Relaxed structures from a DFT study of the aqueous cleavage of the Si-O bond of SiF3-OSi(OH)3 (a cluster model of SiO2) by two HF; 3 further explicit waters, its parts already together

They can include metastable forms and fragments. Learned potentials proposed many of the starting structures.

The reactants' complex (5 F, 11 H, 7 O and 2 Si atoms, singlet), relaxed in B3LYP-D4 in a continuum of water:
25
pbc="F F F"
O -3.411 0.402 0.354
Si -1.818 0.217 0.087
O -1.048 0.252 1.522
O -1.55 -1.127 -0.774
O -1.231 1.53 -0.714
Si -0.653 2.383 -1.907
F 0.375 3.477 -1.405
F 0.058 1.508 -3.017
F -1.809 3.176 -2.651
F 2.07 0.983 -0.758
F -0.379 -2.053 2.603
O 1.364 1.53 1.477
O 1.084 -1.502 -1.175
O 1.363 -2.816 1.153
H -4.031 0.393 -0.391
H -0.868 -0.603 1.988
H -0.606 -1.332 -1.008
H 0.391 -2.384 1.979
H 1.412 -1.914 -1.989
H 1.796 1.213 0.208
H 1.949 1.145 2.148
H 1.508 -0.614 -1.123
H 0.486 1.087 1.594
H 1.313 -2.343 0.277
H 2.237 -2.608 1.521

The products' complex (5 F, 11 H, 7 O and 2 Si atoms, singlet), relaxed in B3LYP-D4 in a continuum of water:
25
pbc="F F F"
O 2.063 -0.029 0.308
Si 2.109 1.495 -0.35
O 1.369 2.573 0.617
O 3.628 2.081 -0.451
O 1.485 1.345 -1.841
Si -2.005 0.685 1.448
F -2.697 -0.829 1.723
F -2.433 0.582 -0.125
F -3.039 1.373 2.485
F -1.285 2.182 1.137
F -0.579 0.122 1.978
O -0.743 -0.23 -2.193
O -1.048 -2.947 1.062
O 0.502 -1.907 -0.662
H 2.218 -0.124 1.261
H 0.42 2.455 0.827
H 4.274 1.615 -1.002
H -0.048 -1.352 -1.31
H -1.544 -3.694 0.691
H -1.073 -0.461 -3.076
H -1.504 0.112 -1.689
H -1.723 -2.29 1.333
H -0.135 -2.324 0.044
H 0.669 0.816 -2.003
H 1.12 -1.248 -0.214

An intermediate (5 F, 11 H, 7 O and 2 Si atoms, singlet), relaxed in B3LYP-D4 in a continuum of water:
25
pbc="F F F"
O 1.959 0.54 1.344
Si 0.362 0.834 1.553
O -0.167 2.128 0.685
O 0.139 1.055 3.152
O -0.375 -0.451 0.912
Si -1.881 -1.082 0.679
F -2.417 -2.336 1.565
F -2.797 -0.485 -0.542
F -2.606 -0.005 1.748
F 0.264 0.578 -3.044
F -1.233 -2.22 -0.438
O 0.817 -1.666 -1.939
O -1.322 1.773 -1.745
O 2.806 -1.335 -0.455
H 2.628 1.103 1.761
H 0.085 3.029 0.943
H -0.738 1.311 3.476
H 1.653 -1.536 -1.306
H -0.452 1.117 -2.458
H 0.612 -0.785 -2.383
H 0.032 -1.898 -1.368
H -2.055 1.168 -1.53
H -0.901 1.992 -0.873
H 3.026 -2.152 0.022
H 2.561 -0.677 0.24

An intermediate (5 F, 11 H, 7 O and 2 Si atoms, singlet), relaxed in B3LYP-D4 in a continuum of water:
25
pbc="F F F"
O 2.237 0.644 -1.376
Si 1.444 1.069 -0.028
O 2.042 0.026 1.08
O 1.631 2.631 0.368
O -0.197 0.823 -0.253
Si -1.576 1.31 1.04
F -1.863 -0.372 1.238
F -2.626 1.328 -0.256
F -2.726 1.706 2.168
F -1.135 2.921 0.754
F -0.324 1.196 2.171
O -0.878 -0.714 -2.276
O -0.933 -2.322 -0.178
O 1.471 -2.644 0.471
H 2.141 1.17 -2.184
H 1.679 0.117 1.977
H 0.805 3.104 0.592
H 1.787 -1.754 0.751
H 0.069 -2.485 0.108
H -0.2 -0.812 -2.965
H -1.712 -0.531 -2.741
H -1.305 -1.623 0.435
H -0.918 -1.876 -1.076
H -0.494 0.308 -1.066
H 1.58 -3.22 1.245

An intermediate (5 F, 11 H, 7 O and 2 Si atoms, singlet), relaxed in B3LYP-D4 in a continuum of water:
25
pbc="F F F"
O 2.461 0.663 1.479
Si 0.844 0.875 1.489
O 0.552 2.106 0.423
O 0.382 1.242 3.01
O 0.055 -0.401 0.863
Si -1.632 -1.041 1.165
F -1.139 -1.694 2.638
F -3.205 -1.605 1.367
F -1.182 -2.451 0.335
F -2.114 -0.341 -0.37
F -2.021 0.44 1.918
O 0.877 -0.104 -3.034
O -0.792 1.374 -1.656
O 1.092 -1.701 -0.956
H 2.861 0.03 2.096
H 0.907 2.997 0.568
H -0.577 1.151 3.156
H 0.677 -1.106 -0.149
H -1.372 0.681 -1.193
H 0.51 -0.49 -3.848
H 1.709 0.325 -3.296
H -0.239 1.784 -0.908
H -0.152 0.864 -2.251
H 1.036 -1.152 -1.802
H 0.464 -2.444 -1.045

An intermediate (5 F, 11 H, 7 O and 2 Si atoms, singlet), relaxed in B3LYP-D4 in a continuum of water:
25
pbc="F F F"
O -1.534 -2.821 -0.01
Si -1.228 -1.228 -0.167
O -2.535 -0.367 0.426
O -1.054 -0.942 -1.777
O 0.028 -0.611 0.565
Si 1.557 -0.783 1.319
F 0.948 -1.15 2.831
F 1.694 -2.393 0.856
F 3.157 -0.785 1.85
F 1.516 0.928 1.673
F -2.361 2.031 0.857
O 0.657 1.174 -1.93
O 0.146 2.483 0.209
O 2.336 -0.296 -0.401
H -1.719 -3.193 0.865
H -3.435 -0.649 0.196
H -1.732 -1.233 -2.406
H 0.67 1.902 0.851
H -2.472 1.047 0.695
H -0.024 0.485 -2.119
H 0.889 1.598 -2.771
H 0.288 2.051 -0.712
H -0.818 2.382 0.446
H 3.226 0.088 -0.341
H 1.8 0.282 -1.007

An intermediate (5 F, 11 H, 7 O and 2 Si atoms, singlet), relaxed in B3LYP-D4 in a continuum of water:
25
pbc="F F F"
O -2.1 -0.591 0.279
Si -1.254 0.154 1.46
O -1.048 -0.94 2.641
O -1.927 1.521 2.012
O 0.217 0.555 0.776
Si 0.647 2.104 -0.318
F 1.038 3.371 -1.307
F -0.917 1.984 -0.877
F 0.174 3.062 0.971
F 1.962 -1.245 0.921
F 2.198 1.92 0.246
O -0.549 -1.132 -1.926
O 1.079 0.879 -1.66
O 1.29 -2.706 -0.802
H -2.865 -1.147 0.497
H -0.73 -0.659 3.513
H -1.468 2.355 1.796
H 0.895 -3.517 -0.439
H 0.964 -0.132 0.862
H -1.255 -0.995 -1.251
H -0.99 -1.291 -2.775
H 0.436 0.111 -1.829
H 1.981 0.516 -1.639
H 1.661 -1.952 0.133
H 0.56 -2.227 -1.287
